Crystal record: FrTlInCl3 (Cmmm)

FrTlInCl3 was modelled from FrTl2Cl3 (I4/mmm; itself a constructed crystal) by replacing 50% of the Tl by In in an ordered pattern.

Method
We optimised the atoms and lattice with plane-wave r2SCAN in our DFT code, keeping the symmetry. We then ran the hybrid HSE06 (VASP) on the result. For comparison we relaxed it with PBEsol (our DFT code).

Computing times, on virtual CPUs of a shared AMD EPYC server
Method | k-points | One run
r2SCAN (our DFT code) | 4×4×4 | 80 s on 1 CPU
PBEsol (our DFT code) | 4×4×4 | 76 s on 1 CPU
r2SCAN+SOC (our DFT code) | 4×4×4 | 66 s on 4 CPUs
TASK (VASP) | 4×4×4 | not given
HSE06 (VASP) | 2×2×2 | not given
DD-PBE0 (VASP) | 2×2×2 | not given
One run is the wall time to compute the 12-atom cell from scratch, at fixed geometry with those k-points, plus any analysis of its bands, orbitals and charges, which differs between methods. One run of DD-PBE0 (VASP) leaves out the run for its permittivity.

Spin-orbit coupling is left out of the properties listed below, though the crystal holds Tl.

Structure
The crystal is orthorhombic, Cmmm (No. 65), with a = 6.752 Å, b = 19.907 Å, c = 6.750 Å. Its sites are Cl 2b (0, 1/2, 0), 2d (0, 0, 1/2), 4i (0, 0.1821, 0), 4j (0, 0.3209, 1/2); In 4i (0, 0.3275, 0); Tl 4j (0, 0.1692, 1/2); Fr 2a (0, 0, 0), 2c (0, 1/2, 1/2).

Properties
Property | r2SCAN | HSE06 | PBEsol
Band gap (eV) | 2.65 | 3.17 | 2.18
Formation energy (eV/atom) | −1.388 | n/a | −1.189
Volume per atom (Å³) | 37.80 | n/a | 35.82
Harmonic-mean electron mass (m_e) | 0.555 | n/a | 0.509
Harmonic-mean hole mass (m_e) | 0.72 | n/a | 0.60
Mean electronic permittivity | 3.45 | n/a | 3.88

In r2SCAN the gap is direct in this ordered cell; the valence edge is mainly Cl p and In s; the conduction edge is mainly In p and Tl p. The hybrid DD-PBE0 in the program VASP disagrees on the band gap, giving 4.13 eV. TASK in the program VASP disagrees on the band gap, giving 4.12 eV.

Stability
At 0 K, r2SCAN finds it unstable, with imaginary vibration at the zone centre (down to 71i cm⁻¹).